Relaxed structures from a DFT study of interstitial Sn inside the layer in free-standing monolayer 1T-SnSe2

They can include metastable forms and reference structures, such as a clean host or a free molecule. Learned potentials proposed many of the starting structures, and made any amorphous part.

A slab (Se72Sn37), relaxed in r2SCAN+rVV10:
109
Lattice="22.8928 0 0 -11.4464 19.8258 0 0 0 19" pbc="T T F"
Se 9.566 14.037 7.633
Se 11.703 17.741 7.634
Se 7.388 17.762 7.688
Se 5.727 1.122 7.878
Se 9.554 1.107 7.889
Se 13.334 1.114 7.883
Se 17.19 1.142 7.907
Se 1.94 1.155 7.894
Se -0.01 4.411 7.945
Se 3.814 4.405 7.908
Se 7.635 4.403 7.894
Se 11.45 4.391 7.897
Se 15.267 4.413 7.917
Se 1.887 7.719 7.932
Se 5.724 7.71 7.909
Se 9.525 7.693 7.887
Se 13.374 7.71 7.915
Se 17.159 7.721 7.943
Se -0.011 10.994 7.942
Se 3.808 11.015 7.939
Se 7.602 10.957 7.895
Se 11.465 10.973 7.894
Se 15.263 11.003 7.944
Se -5.719 14.318 7.937
Se -1.925 14.317 7.927
Se 1.921 14.31 7.938
Se -7.591 17.625 7.889
Se -3.809 17.603 7.9
Se -0.003 17.614 7.903
Se 3.793 17.584 7.903
Se 20.954 1.118 7.969
Se 19.088 4.397 7.951
Se -1.9 7.723 7.95
Se -3.819 11.01 7.95
Se 5.696 14.34 7.966
Se 13.325 14.334 7.95
Sn 9.551 16.514 8.146
Sn 3.854 0.029 9.451
Sn 7.643 0.005 9.471
Sn 11.442 0.001 9.473
Sn 15.235 0.014 9.456
Sn 0.052 0.091 9.499
Sn 19.04 0.087 9.521
Sn 1.93 3.342 9.502
Sn 5.735 3.312 9.479
Sn 9.541 3.301 9.473
Sn 13.35 3.304 9.482
Sn 17.153 3.337 9.509
Sn -3.817 6.621 9.53
Sn 0.001 6.622 9.526
Sn 3.815 6.608 9.501
Sn 7.629 6.592 9.483
Sn 11.446 6.592 9.485
Sn 15.261 6.606 9.511
Sn -5.72 9.909 9.529
Sn -1.912 9.913 9.529
Sn 1.895 9.903 9.52
Sn 5.7 9.873 9.5
Sn 9.532 9.863 9.458
Sn 13.37 9.876 9.503
Sn 7.577 13.125 9.498
Sn 11.484 13.127 9.476
Sn -7.605 13.2 9.542
Sn -3.812 13.214 9.519
Sn -0.013 13.209 9.515
Sn 3.776 13.187 9.541
Sn -9.445 16.533 9.479
Sn -5.686 16.524 9.492
Sn -1.908 16.52 9.492
Sn 1.87 16.517 9.497
Sn 5.628 16.51 9.522
Sn -1.902 3.352 9.551
Sn 9.526 16.527 10.853
Se 9.571 12.104 11.031
Se -9.51 18.704 11.03
Se 5.749 18.707 11.049
Se 3.825 2.197 11.058
Se 7.639 2.216 11.053
Se 11.445 2.198 11.052
Se 15.26 2.204 11.064
Se 19.06 2.238 11.112
Se 0.029 2.256 11.107
Se -1.892 5.519 11.124
Se 1.908 5.506 11.095
Se 5.742 5.493 11.071
Se 9.527 5.488 11.06
Se 13.361 5.491 11.074
Se 17.149 5.502 11.103
Se -3.818 8.827 11.113
Se -0.004 8.814 11.109
Se 3.816 8.813 11.093
Se 7.635 8.806 11.061
Se 11.433 8.819 11.062
Se 15.256 8.804 11.098
Se -5.702 12.104 11.117
Se -1.922 12.112 11.104
Se 1.902 12.096 11.113
Se 5.689 12.063 11.103
Se 13.331 12.076 11.095
Se -3.812 15.428 11.084
Se -0.009 15.437 11.086
Se 3.772 15.415 11.105
Se -7.606 15.458 11.092
Se -5.735 18.729 11.051
Se -1.893 18.721 11.06
Se 1.9 18.72 11.057
Se 11.689 15.277 11.307
Se 7.374 15.301 11.367
Se 9.517 19.003 11.367

A slab (Se72Sn37), relaxed in rev-vdW-DF2:
109
Lattice="23.0873 0 0 -11.5437 19.9942 0 0 0 19" pbc="T T F"
Se 9.64 14.149 7.609
Se 11.806 17.901 7.61
Se 7.437 17.922 7.68
Se 5.777 1.134 7.845
Se 9.602 7.76 7.844
Se 9.638 1.115 7.858
Se 13.447 1.123 7.855
Se 1.953 1.166 7.865
Se 17.343 1.152 7.887
Se -0.01 4.45 7.927
Se 3.843 4.441 7.879
Se 7.699 4.441 7.856
Se 11.549 4.426 7.858
Se 15.401 4.45 7.885
Se 19.255 4.433 7.931
Se -1.911 7.793 7.934
Se 1.899 7.79 7.915
Se 5.771 7.781 7.879
Se 13.492 7.779 7.876
Se 17.308 7.789 7.915
Se -3.846 11.107 7.933
Se -0.008 11.089 7.934
Se 3.837 11.114 7.928
Se 7.662 11.055 7.865
Se 11.564 11.071 7.855
Se 15.398 11.1 7.915
Se -5.762 14.439 7.916
Se -1.939 14.44 7.916
Se 1.941 14.433 7.932
Se 13.446 14.453 7.919
Se -3.838 17.75 7.877
Se 3.826 17.729 7.888
Se -7.653 17.774 7.856
Se 0 17.761 7.886
Se 21.129 1.128 7.956
Se 5.739 14.462 7.957
Sn 9.628 16.657 8.128
Sn 3.889 0.031 9.438
Sn 9.614 9.947 9.438
Sn 7.709 0.007 9.466
Sn 11.539 0.003 9.471
Sn 15.362 0.017 9.457
Sn 0.055 0.095 9.499
Sn 19.199 0.09 9.534
Sn 5.785 3.342 9.467
Sn 9.623 3.331 9.458
Sn 13.463 3.335 9.47
Sn 1.947 3.373 9.5
Sn 17.299 3.368 9.508
Sn 7.694 6.649 9.467
Sn -3.848 6.68 9.533
Sn 0.002 6.68 9.533
Sn 3.848 6.665 9.5
Sn 11.544 6.65 9.465
Sn 15.392 6.665 9.499
Sn -5.767 9.995 9.528
Sn -1.927 9.999 9.541
Sn 1.911 9.988 9.533
Sn 5.749 9.957 9.5
Sn 13.484 9.962 9.49
Sn 7.641 13.235 9.5
Sn 11.584 13.24 9.465
Sn -7.666 13.313 9.543
Sn -3.843 13.327 9.529
Sn -0.013 13.323 9.534
Sn -9.522 16.672 9.466
Sn -5.733 16.665 9.491
Sn -1.924 16.662 9.5
Sn 1.885 16.659 9.509
Sn 5.674 16.652 9.535
Sn -1.918 3.383 9.561
Sn 3.808 13.299 9.561
Sn 9.612 16.667 10.871
Se 9.655 12.201 11.043
Se -9.588 18.862 11.043
Se 3.859 2.216 11.072
Se 7.704 2.241 11.066
Se 11.542 2.223 11.066
Se 15.385 2.23 11.083
Se 0.033 2.274 11.134
Se 19.219 2.259 11.144
Se 1.924 5.549 11.121
Se 5.797 5.539 11.085
Se 9.608 5.537 11.066
Se 13.475 5.541 11.083
Se 17.291 5.551 11.122
Se -3.854 8.904 11.141
Se -0.003 8.888 11.143
Se 3.853 8.889 11.121
Se 7.706 8.88 11.072
Se 11.529 8.897 11.067
Se 15.382 8.88 11.113
Se -5.751 12.207 11.145
Se -1.942 12.215 11.142
Se 5.743 12.164 11.135
Se 13.441 12.178 11.112
Se -7.674 15.595 11.112
Se -3.847 15.563 11.114
Se -0.009 15.575 11.123
Se 3.805 15.55 11.145
Se -5.788 18.891 11.068
Se -1.908 18.884 11.084
Se 1.914 18.885 11.084
Se 5.793 18.871 11.081
Se -1.907 5.57 11.155
Se 1.919 12.196 11.155
Se 11.803 15.402 11.32
Se 7.434 15.423 11.391
Se 9.601 19.175 11.39
